Relaxed structures from a DFT study of Zn on Ga's site at the Ga core of the 90° Shockley partial in GaP (F-43m)

They can include metastable forms and reference structures, such as a clean host or a free molecule. Learned potentials proposed many of the starting structures, and made any amorphous part.

The defect in the dipole's cell (Ga287P288Zn, charge +1), relaxed in r2SCAN:
576
Lattice="18.8726 -18.9398 0.0166 21.1277 18.9398 -0.0294 0 0 15.4207" pbc="T T T"
P 19.648 -16.178 0.015
Ga 21.852 -15.379 0.02
P 15.072 -13.017 0.013
P 21.75 -13.016 0.011
Ga 17.305 -12.226 0.013
P 10.557 -9.864 0.023
P 17.276 -9.86 0.008
Ga 19.507 -9.076 0.005
P 19.544 -6.71 0.001
P 26.156 -6.711 -0.002
Ga 28.374 -5.96 0.018
Ga 8.278 -5.869 0.019
Ga 21.772 -5.917 -0.001
P 28.438 -3.593 0.013
P 8.207 -3.502 0.019
Ga 3.668 -2.755 0.019
Ga 1.066 0.398 0.021
Ga 13.836 0.629 0.006
P 34.08 2.712 0.004
P 20.327 2.76 -0.011
Ga 22.573 3.566 -0.012
Ga 36.308 3.56 -0.01
P 16.049 5.94 -0.003
P 22.679 5.925 -0.006
P 29.429 5.863 0.033
Ga 18.267 6.712 -0.008
Ga 24.922 6.708 0.001
Ga 31.676 6.683 0.001
P 11.668 9.054 -0.012
P 18.288 9.066 -0.001
P 24.958 9.074 -0.002
Ga 13.876 9.816 0.023
Ga 20.501 9.864 -0.008
Ga 27.195 9.869 0.011
P 20.465 12.225 -0.01
P 27.176 12.242 -0.003
Ga 16.049 12.944 -0.008
Ga 22.682 13.02 -0.011
P 22.576 15.381 -0.019
Ga 18.126 16.148 -0.02
P 3.322 -0.4 0.079
Ga 7.742 0.411 0.065
Ga 29.414 3.474 0.087
P 13.851 12.161 0.066
Ga 30.66 -2.893 0.222
P 31.263 -0.601 0.749
P 33.329 -0.601 1.642
Zn 10.643 0.628 1.71
P 11.745 -3.455 1.809
P 16.326 -16.173 1.937
Ga 18.545 -15.373 1.942
P 18.429 -13.016 1.938
P 25.04 -12.979 1.918
Ga 13.913 -12.259 1.942
Ga 20.646 -12.227 1.937
P 13.908 -9.873 1.935
P 20.612 -9.866 1.93
P 27.213 -9.846 1.916
Ga 16.154 -9.078 1.937
Ga 22.825 -9.07 1.93
Ga 29.436 -9.136 1.927
P 29.43 -6.802 1.933
P 16.195 -6.704 1.938
P 22.856 -6.711 1.925
P 9.445 -6.642 1.945
Ga 18.442 -5.922 1.929
Ga 25.071 -5.934 1.923
Ga 11.702 -5.84 1.884
P 18.569 -3.555 1.93
P 25.166 -3.573 1.917
Ga 33.752 -2.923 1.932
Ga 14.07 -2.757 1.886
Ga 20.818 -2.753 1.917
Ga 27.38 -2.822 1.933
P 27.706 -0.462 1.863
P 14.495 -0.401 1.949
P 21.14 -0.398 1.898
Ga 16.773 0.405 1.917
Ga 23.407 0.408 1.851
Ga 37.76 0.409 1.895
P 4.08 2.763 1.928
P 17.009 2.76 1.916
P 23.692 2.76 1.904
P 10.482 2.911 1.879
Ga 32.838 3.431 1.932
Ga 25.975 3.524 1.915
Ga 6.246 3.613 1.902
Ga 19.243 3.556 1.914
P 32.792 5.834 1.921
P 19.349 5.915 1.921
P 26.051 5.896 1.922
P 12.751 5.979 1.92
Ga 14.964 6.712 1.933
Ga 21.574 6.716 1.921
Ga 8.358 6.758 1.881
P 14.979 9.054 1.946
P 21.611 9.079 1.922
P 28.331 9.062 1.939
Ga 17.184 9.841 1.929
Ga 23.839 9.875 1.924
P 17.148 12.195 1.929
P 23.816 12.241 1.919
Ga 19.347 13 1.919
Ga 26.048 13.049 1.926
P 19.237 15.359 1.907
Ga 21.431 16.167 1.905
P 21.115 18.528 1.908
Ga 9.436 -9.037 1.954
Ga 31.627 -6.055 2.037
P 4.841 -3.523 1.953
Ga 7.078 -2.678 1.983
Ga 4.488 0.411 1.98
Ga 12.664 3.647 1.951
Ga 28.308 6.672 1.965
P 6.8 -0.314 2.099
P 30.489 2.654 2.066
P 31.587 -3.717 2.171
Ga 29.859 0.365 2.374
P 11.285 -0.397 3.668
Ga 26.599 0.385 3.741
Ga 34.303 0.385 3.716
Ga 26.111 -9.104 3.849
P 12.811 -6.646 3.841
Ga 21.771 -5.919 3.85
P 28.329 -3.767 3.848
P 21.891 -3.557 3.843
Ga 17.457 -2.751 3.848
Ga 24.116 -2.766 3.839
Ga 10.736 -2.689 3.809
P 24.391 -0.408 3.812
P 36.601 -0.417 3.762
Ga 1.087 0.402 3.84
Ga 20.053 0.404 3.836
P 34.051 2.734 3.838
P 13.731 2.769 3.834
P 20.331 2.759 3.837
Ga 36.301 3.547 3.827
Ga 22.58 3.558 3.833
Ga 9.444 3.721 3.819
P 22.687 5.923 3.843
P 9.448 6.043 3.819
Ga 24.931 6.712 3.847
Ga 11.663 6.75 3.849
P 24.972 9.086 3.848
P 20.459 12.216 3.846
Ga 22.673 13.011 3.844
P 22.559 15.371 3.835
Ga 18.127 16.168 3.825
P 19.653 -16.178 3.867
Ga 21.857 -15.38 3.873
P 15.068 -13.029 3.864
P 21.745 -13.023 3.864
Ga 17.303 -12.235 3.863
Ga 23.946 -12.228 3.86
P 10.557 -9.873 3.875
P 17.278 -9.87 3.859
P 23.906 -9.875 3.856
Ga 19.507 -9.081 3.857
Ga 12.792 -9.039 3.857
P 26.114 -6.765 3.852
P 19.547 -6.717 3.852
Ga 28.335 -6.087 3.859
Ga 15.074 -5.883 3.858
Ga 8.333 -5.787 3.88
P 34.842 -3.621 3.875
P 15.163 -3.504 3.858
P 8.351 -3.374 3.889
Ga 3.642 -2.763 3.868
P 3.322 -0.403 3.86
P 17.775 -0.395 3.874
Ga 13.462 0.415 3.914
P 27.071 2.715 3.867
P 7.271 2.896 3.861
Ga 15.942 3.551 3.853
P 16.037 5.907 3.856
P 29.423 5.856 3.918
Ga 18.252 6.696 3.85
Ga 31.677 6.671 3.857
P 11.664 9.084 3.853
P 18.282 9.052 3.852
Ga 13.883 9.806 3.882
Ga 20.494 9.856 3.85
Ga 27.214 9.896 3.859
P 13.869 12.141 3.923
P 27.216 12.284 3.851
Ga 16.05 12.961 3.863
Ga 29.399 3.468 3.984
Ga 30.445 -2.922 4.1
Ga 7.737 0.594 4.136
P 29.878 -0.614 4.644
Ga 9.932 0.583 5.262
P 27.801 -0.604 5.508
P 33.424 -0.467 5.691
Ga 23.372 0.418 5.75
Ga 37.737 0.398 5.701
P 10.505 2.841 5.699
P 21.129 18.539 5.735
P 16.303 -16.182 5.786
Ga 18.53 -15.385 5.792
P 18.42 -13.024 5.793
P 25.032 -12.975 5.805
Ga 13.948 -12.222 5.792
Ga 20.639 -12.235 5.792
P 20.605 -9.873 5.787
P 13.926 -9.85 5.781
P 27.212 -9.84 5.784
Ga 16.166 -9.066 5.783
Ga 22.817 -9.079 5.781
Ga 29.431 -9.115 5.8
Ga 9.437 -9.041 5.803
P 29.43 -6.778 5.807
P 16.205 -6.698 5.772
P 22.844 -6.722 5.779
P 9.447 -6.647 5.804
Ga 25.059 -5.958 5.779
Ga 18.449 -5.918 5.775
Ga 11.705 -5.843 5.794
P 4.8 -3.559 5.791
P 18.574 -3.555 5.764
P 25.132 -3.605 5.776
P 11.758 -3.456 5.801
Ga 27.342 -2.912 5.758
Ga 20.821 -2.754 5.767
Ga 33.734 -2.832 5.788
Ga 7.015 -2.704 5.796
Ga 14.071 -2.69 5.817
P 21.134 -0.4 5.759
Ga 4.291 0.397 5.832
Ga 16.672 0.403 5.82
P 4.057 2.765 5.795
P 17.018 2.754 5.775
P 23.672 2.768 5.769
Ga 19.246 3.548 5.767
Ga 32.921 3.538 5.805
Ga 6.229 3.616 5.805
Ga 12.703 3.594 5.766
Ga 25.94 3.55 5.768
P 12.746 5.943 5.762
P 19.352 5.911 5.774
P 26.039 5.915 5.782
P 32.842 5.905 5.782
Ga 14.957 6.7 5.787
Ga 21.576 6.707 5.771
Ga 28.293 6.695 5.819
Ga 8.354 6.761 5.759
P 14.977 9.046 5.806
P 21.608 9.07 5.775
P 28.326 9.076 5.794
Ga 17.185 9.831 5.781
Ga 23.836 9.86 5.775
P 17.156 12.182 5.78
P 23.802 12.223 5.771
Ga 19.348 13.007 5.771
Ga 26.029 13.022 5.772
P 19.237 15.37 5.758
Ga 21.433 16.175 5.761
Ga 31.636 -6.043 5.862
P 31.606 -3.702 5.947
P 6.479 -0.387 5.873
P 14.385 -0.334 5.923
P 30.684 2.701 5.926
Ga 31.286 0.407 6.23
P 9.768 -0.383 7.431
Ga 10.397 -2.678 7.63
P 24.54 -0.404 7.617
Ga 26.848 0.39 7.575
Ga 34.541 0.37 7.573
Ga 9.48 3.64 7.642
P 19.637 -16.18 7.726
Ga 21.839 -15.379 7.731
P 15.073 -13.019 7.723
P 21.744 -13.016 7.723
Ga 17.306 -12.228 7.722
Ga 23.937 -12.187 7.718
P 10.558 -9.865 7.733
P 17.277 -9.861 7.714
P 23.917 -9.836 7.713
Ga 12.802 -9.064 7.714
Ga 19.507 -9.075 7.714
Ga 26.128 -9.057 7.707
P 12.844 -6.688 7.696
P 19.544 -6.709 7.707
P 26.154 -6.706 7.711
Ga 28.374 -5.959 7.728
Ga 8.262 -5.885 7.731
Ga 15.1 -5.911 7.705
Ga 21.771 -5.915 7.706
P 28.439 -3.592 7.723
P 34.835 -3.646 7.702
P 8.173 -3.524 7.732
P 15.229 -3.549 7.693
P 21.894 -3.549 7.698
Ga 3.656 -2.757 7.731
Ga 17.496 -2.762 7.698
Ga 24.124 -2.751 7.695
P 17.84 -0.412 7.685
P 36.749 -0.423 7.663
Ga 1.053 0.396 7.733
Ga 20.068 0.405 7.678
P 27.106 2.735 7.671
P 34.081 2.711 7.715
P 7.326 2.776 7.707
P 20.334 2.76 7.696
P 13.811 2.888 7.698
Ga 16.001 3.613 7.701
Ga 22.575 3.565 7.696
Ga 36.309 3.558 7.701
P 22.68 5.923 7.704
P 29.428 5.862 7.743
P 9.453 5.98 7.668
P 16.072 5.953 7.711
Ga 11.663 6.721 7.688
Ga 18.277 6.725 7.704
Ga 24.921 6.704 7.71
Ga 31.676 6.682 7.712
P 11.665 9.057 7.698
P 18.295 9.076 7.71
P 24.954 9.07 7.709
Ga 13.875 9.816 7.734
Ga 20.505 9.869 7.703
Ga 27.19 9.861 7.722
P 20.465 12.228 7.7
P 27.163 12.23 7.708
Ga 16.05 12.946 7.702
Ga 22.68 13.019 7.7
P 22.568 15.379 7.692
Ga 18.128 16.149 7.69
P 3.3 -0.404 7.79
Ga 7.569 0.392 7.788
Ga 29.413 3.474 7.797
P 13.851 12.162 7.777
Ga 30.66 -2.893 7.933
Ga 13.374 0.59 7.917
P 31.264 -0.6 8.459
Ga 11.16 0.594 9.014
P 33.331 -0.601 9.352
P 11.774 -3.436 9.503
P 10.549 2.839 9.545
P 16.324 -16.174 9.65
P 18.427 -13.016 9.649
P 25.035 -12.98 9.629
Ga 20.643 -12.226 9.649
P 13.911 -9.877 9.646
P 20.61 -9.864 9.641
P 27.211 -9.849 9.626
Ga 16.156 -9.082 9.644
Ga 22.822 -9.067 9.642
Ga 29.433 -9.134 9.636
P 29.429 -6.801 9.643
P 16.2 -6.709 9.64
P 22.853 -6.708 9.635
Ga 18.445 -5.923 9.637
Ga 25.068 -5.929 9.635
Ga 11.711 -5.826 9.587
P 18.576 -3.557 9.632
P 25.163 -3.568 9.627
Ga 33.752 -2.923 9.643
Ga 20.823 -2.751 9.625
Ga 27.378 -2.82 9.643
Ga 14.121 -2.708 9.596
P 27.702 -0.46 9.572
P 14.649 -0.391 9.636
P 21.157 -0.397 9.595
Ga 16.841 0.399 9.63
Ga 23.416 0.409 9.555
Ga 37.763 0.408 9.611
P 4.066 2.761 9.639
P 17.044 2.76 9.624
P 23.695 2.762 9.614
Ga 32.838 3.43 9.643
Ga 25.976 3.525 9.625
Ga 6.232 3.611 9.608
Ga 19.258 3.56 9.627
Ga 12.707 3.682 9.594
P 32.792 5.833 9.631
P 19.36 5.919 9.631
P 26.052 5.898 9.633
P 12.761 6.005 9.63
Ga 14.976 6.723 9.636
Ga 21.58 6.719 9.632
Ga 8.355 6.754 9.586
P 21.613 9.081 9.633
P 28.334 9.064 9.649
Ga 17.188 9.848 9.638
Ga 23.839 9.873 9.635
P 17.15 12.2 9.64
P 23.812 12.238 9.631
Ga 19.349 13.003 9.63
Ga 26.041 13.042 9.637
P 19.238 15.362 9.619
Ga 21.432 16.168 9.619
P 21.12 18.53 9.631
Ga 18.542 -15.374 9.656
Ga 13.914 -12.262 9.652
Ga 9.44 -9.033 9.664
P 9.452 -6.637 9.651
Ga 31.626 -6.055 9.747
P 4.826 -3.533 9.665
Ga 7.057 -2.69 9.698
Ga 4.442 0.405 9.706
Ga 28.309 6.674 9.675
P 14.984 9.063 9.656
P 6.725 -0.336 9.836
P 30.487 2.654 9.776
P 31.587 -3.717 9.881
Ga 29.857 0.365 10.083
P 11.333 -0.349 11.231
Ga 34.303 0.385 11.427
P 12.816 -6.645 11.543
Ga 10.76 -2.649 11.48
P 24.39 -0.405 11.525
P 36.6 -0.416 11.475
Ga 13.536 0.406 11.514
Ga 26.599 0.387 11.453
P 34.05 2.734 11.549
P 13.747 2.773 11.505
Ga 36.301 3.547 11.54
Ga 15.954 3.555 11.538
Ga 22.59 3.563 11.547
Ga 9.459 3.679 11.475
P 9.457 6.013 11.505
Ga 11.661 6.756 11.55
P 22.56 15.372 11.549
Ga 18.127 16.168 11.538
P 19.653 -16.178 11.583
Ga 21.857 -15.38 11.588
P 15.068 -13.03 11.576
P 21.744 -13.023 11.577
Ga 17.303 -12.235 11.575
Ga 23.945 -12.227 11.57
P 10.558 -9.871 11.585
P 17.278 -9.87 11.57
P 23.905 -9.874 11.566
Ga 19.507 -9.08 11.569
Ga 26.109 -9.102 11.556
Ga 12.793 -9.038 11.565
P 26.113 -6.763 11.561
P 19.547 -6.716 11.563
Ga 28.334 -6.087 11.57
Ga 15.085 -5.898 11.562
Ga 21.77 -5.917 11.562
Ga 8.341 -5.777 11.584
P 28.327 -3.766 11.558
P 21.891 -3.554 11.554
P 34.842 -3.621 11.587
P 15.191 -3.526 11.556
P 8.367 -3.362 11.588
Ga 3.644 -2.764 11.585
Ga 17.481 -2.757 11.558
Ga 24.116 -2.762 11.552
P 3.328 -0.403 11.608
P 17.868 -0.408 11.57
Ga 1.091 0.402 11.57
Ga 20.113 0.405 11.552
P 27.071 2.716 11.579
P 20.346 2.763 11.552
P 7.277 2.883 11.554
P 16.045 5.911 11.56
P 22.693 5.927 11.555
P 29.424 5.857 11.629
Ga 18.258 6.699 11.556
Ga 24.936 6.716 11.558
Ga 31.677 6.672 11.567
P 11.661 9.087 11.563
P 18.285 9.055 11.562
P 24.976 9.09 11.559
Ga 13.883 9.807 11.59
Ga 20.496 9.858 11.56
Ga 27.218 9.901 11.569
P 13.868 12.142 11.633
P 20.46 12.218 11.557
P 27.223 12.29 11.559
Ga 16.049 12.961 11.574
Ga 22.674 13.013 11.556
Ga 29.399 3.468 11.695
Ga 30.444 -2.921 11.81
Ga 7.742 0.579 11.817
P 29.876 -0.613 12.354
Ga 9.977 0.609 12.86
P 27.8 -0.604 13.219
P 33.422 -0.467 13.401
Ga 37.734 0.398 13.415
P 10.494 2.859 13.392
Ga 12.681 3.601 13.397
Ga 8.362 6.753 13.446
P 16.304 -16.181 13.499
Ga 18.531 -15.384 13.507
P 18.42 -13.023 13.505
P 25.039 -12.978 13.51
Ga 13.947 -12.221 13.503
Ga 20.639 -12.234 13.505
P 20.605 -9.872 13.499
P 13.925 -9.848 13.491
P 27.215 -9.847 13.484
Ga 16.167 -9.07 13.495
Ga 22.817 -9.078 13.492
Ga 29.432 -9.115 13.511
Ga 9.44 -9.036 13.513
P 29.429 -6.778 13.518
P 16.206 -6.703 13.486
P 22.843 -6.721 13.491
P 9.452 -6.64 13.51
Ga 25.058 -5.958 13.49
Ga 18.451 -5.922 13.49
Ga 11.709 -5.837 13.489
P 4.818 -3.551 13.502
P 18.58 -3.558 13.483
P 25.131 -3.605 13.487
P 11.764 -3.445 13.486
Ga 27.341 -2.912 13.469
Ga 14.087 -2.761 13.508
Ga 20.828 -2.754 13.484
Ga 33.733 -2.833 13.499
Ga 7.042 -2.702 13.504
P 14.495 -0.402 13.49
P 21.15 -0.4 13.49
Ga 16.785 0.406 13.482
Ga 23.383 0.419 13.473
P 4.075 2.767 13.503
P 17.015 2.761 13.478
P 23.676 2.77 13.484
Ga 32.92 3.539 13.515
Ga 6.25 3.615 13.505
Ga 19.252 3.554 13.478
Ga 25.944 3.553 13.481
P 12.745 5.946 13.465
P 19.353 5.914 13.484
P 26.041 5.918 13.494
P 32.841 5.906 13.493
Ga 14.956 6.701 13.484
Ga 21.579 6.711 13.482
Ga 28.295 6.699 13.531
P 14.977 9.046 13.514
P 21.611 9.073 13.486
P 28.329 9.081 13.505
Ga 17.185 9.83 13.489
Ga 23.839 9.864 13.486
P 17.156 12.181 13.49
P 23.809 12.228 13.482
Ga 19.348 13.006 13.482
Ga 26.038 13.029 13.482
P 19.237 15.369 13.47
Ga 21.434 16.175 13.474
P 21.125 18.538 13.454
Ga 31.635 -6.043 13.573
P 6.56 -0.38 13.617
Ga 4.348 0.404 13.563
P 30.684 2.701 13.636
P 31.604 -3.702 13.658
Ga 31.284 0.407 13.94
P 10.072 -0.315 15.109
Ga 10.436 -2.647 15.335
P 24.543 -0.406 15.337
Ga 26.851 0.389 15.29
Ga 34.537 0.371 15.283
Ga 9.48 3.673 15.347
Ga 23.944 -12.189 15.425
P 23.919 -9.838 15.421
Ga 12.8 -9.061 15.423
Ga 26.132 -9.064 15.412
P 12.837 -6.682 15.403
Ga 15.098 -5.922 15.418
P 15.224 -3.555 15.413
P 21.896 -3.55 15.415
P 34.834 -3.648 15.412
Ga 17.496 -2.769 15.412
Ga 24.126 -2.753 15.409
P 17.822 -0.413 15.413
P 36.742 -0.424 15.373
Ga 20.063 0.405 15.402
P 27.108 2.735 15.383
P 7.344 2.781 15.413
P 13.726 2.91 15.396
Ga 15.984 3.6 15.406
P 9.453 6.003 15.37
Ga 11.666 6.719 15.397
